Relaxed structures: Fm-3m K2SiF6(110) on P-43m Cu3VS4(110)

1 cell of K2SiF6(110) on 1 of Cu3VS4(110), with [1-10] along [001]; the film is strained by −4.4% and −4.4% in the plane and +4.5% along its normal. The learned potential PET-MAD placed the film on the substrate, for up to three pairs of terminations. DFT then relaxed up to 6 Å on each side of the interface, with the rest of the substrate held and the rest of the film rigid, and the same atoms of each slab alone.

The interface (18 Cu, 42 F, 14 K, 24 S, 7 Si and 6 V atoms), relaxed in r2SCAN+rVV10:
111
Lattice="5.3421 0 0 0 7.5549 0 0 0 57.6" pbc="T T F"
S 3.956 0.12 6.883
Cu 2.902 1.986 7.245
Cu 0 0.023 8.694
S 1.426 5.793 8.655
V 2.669 7.538 8.689
S 1.362 1.861 8.777
S 3.94 7.523 10.495
Cu 2.695 1.869 10.621
Cu 2.628 5.657 10.583
S 3.943 3.78 10.699
S 1.397 1.975 12.498
Cu 0 3.777 12.498
V 2.671 3.777 12.498
S 1.397 5.58 12.498
S 3.945 3.777 14.3
Cu 2.671 1.889 14.387
Cu 2.671 5.666 14.387
S 3.945 0 14.473
Cu 0 0 16.275
V 2.671 0 16.275
S 1.397 1.802 16.275
S 1.397 5.753 16.275
S 3.945 0 18.077
Cu 2.671 1.889 18.164
Cu 2.671 5.666 18.164
S 3.945 3.777 18.251
S 1.397 1.975 20.053
Cu 0 3.777 20.053
V 2.671 3.777 20.053
S 1.397 5.58 20.053
Cu 2.671 1.889 21.942
S 3.945 3.777 21.855
Cu 2.671 5.666 21.942
S 3.945 0 22.028
V 2.672 -0.001 23.829
S 1.398 1.798 23.835
S 1.397 5.75 23.82
Cu 0.001 7.554 23.828
S 3.948 7.548 25.629
Cu 2.706 5.634 25.677
Cu 2.639 1.868 25.751
S 3.949 3.739 25.798
S 1.408 5.615 27.542
Cu 0.023 3.782 27.578
V 2.681 3.773 27.613
S 1.44 2.009 27.674
Cu 2.852 5.759 29.174
S 3.984 3.881 29.392
F 3.265 7.219 30.509
F 0.864 7.238 30.698
K 4.823 1.766 31.599
F 2.147 1.445 31.708
Si 2.115 7.331 31.796
F 2.156 5.638 31.921
K 4.855 5.376 31.979
F 3.4 7.393 32.912
F 1.011 7.386 33.082
F 0.712 3.475 33.55
F 3.672 3.476 33.56
F 4.869 5.185 34.731
K 2.2 5.511 34.745
K 2.204 1.526 34.76
F 4.869 1.81 34.803
Si 4.87 3.489 34.761
F 0.728 3.523 35.957
F 3.679 3.524 35.967
F 1.008 7.277 36.495
F 3.399 7.276 36.495
F 2.204 1.4 37.701
K 4.874 1.692 37.703
K 4.875 5.31 37.708
F 2.204 5.604 37.709
Si 2.204 7.279 37.705
F 1.008 7.282 38.915
F 3.4 7.281 38.915
F 0.728 3.499 39.416
F 3.679 3.5 39.417
K 2.204 1.533 40.629
F 4.875 1.826 40.63
Si 4.875 3.502 40.627
F 4.875 5.177 40.623
K 2.203 5.47 40.624
F 0.729 3.503 41.836
F 3.68 3.505 41.837
F 1.008 7.277 42.339
F 3.399 7.276 42.338
F 2.204 1.4 43.544
K 4.874 1.692 43.546
Si 2.204 7.279 43.548
K 4.875 5.31 43.551
F 2.204 5.604 43.552
F 1.008 7.282 44.758
F 3.4 7.281 44.758
F 0.724 3.497 45.342
F 3.677 3.498 45.342
K 2.201 1.489 46.531
Si 4.872 3.503 46.538
F 4.873 5.19 46.539
K 2.201 5.51 46.526
F 4.871 1.816 46.551
F 0.717 3.506 47.752
F 3.685 3.506 47.753
F 1.018 7.274 48.286
F 3.381 7.274 48.285
K 4.87 1.644 49.428
K 4.871 5.361 49.444
F 2.2 1.426 49.475
F 2.2 5.576 49.492
Si 2.2 7.279 49.535
F 0.981 7.285 50.671
F 3.418 7.286 50.67

The strained slab of Fm-3m K2SiF6(110) alone (42 F, 14 K and 7 Si atoms), relaxed in r2SCAN+rVV10:
63
Lattice="5.3421 0 0 0 7.5549 0 0 0 33.6" pbc="T T F"
F 0.989 7.287 6.787
F 3.425 7.287 6.787
Si 2.206 7.286 7.921
F 2.207 1.429 7.983
K 4.878 1.638 8.003
K 4.878 5.378 7.999
F 2.207 5.587 7.979
F 1.021 7.284 9.172
F 3.392 7.284 9.172
F 0.727 3.507 9.687
F 3.689 3.507 9.687
K 2.208 1.498 10.898
F 4.879 1.82 10.895
Si 4.879 3.507 10.899
F 4.879 5.194 10.895
K 2.208 5.513 10.895
F 0.732 3.507 12.099
F 3.685 3.507 12.098
F 1.016 7.28 12.669
F 3.407 7.279 12.669
F 2.212 1.402 13.875
K 4.882 1.695 13.877
K 4.883 5.313 13.882
F 2.212 5.606 13.883
Si 2.212 7.282 13.879
F 1.016 7.285 15.089
F 3.408 7.284 15.089
F 0.736 3.501 15.591
F 3.687 3.502 15.591
K 2.212 1.535 16.804
F 4.883 1.829 16.805
Si 4.883 3.504 16.801
F 4.883 5.18 16.797
K 2.211 5.472 16.799
F 0.737 3.506 18.011
F 3.688 3.507 18.011
F 1.016 7.28 18.513
F 3.407 7.279 18.512
F 2.212 1.402 19.719
K 4.882 1.695 19.72
K 4.883 5.313 19.725
F 2.212 5.606 19.726
Si 2.212 7.282 19.723
F 1.016 7.285 20.933
F 3.408 7.284 20.932
F 0.732 3.499 21.517
F 3.685 3.501 21.517
K 2.209 1.492 22.705
F 4.879 1.818 22.726
Si 4.88 3.506 22.712
F 4.881 5.192 22.713
K 2.209 5.512 22.701
F 0.725 3.508 23.926
F 3.693 3.509 23.927
F 1.026 7.276 24.46
F 3.389 7.276 24.459
F 2.208 1.429 25.65
K 4.878 1.647 25.602
K 4.879 5.363 25.618
F 2.208 5.579 25.667
Si 2.208 7.282 25.709
F 0.989 7.287 26.846
F 3.426 7.289 26.844
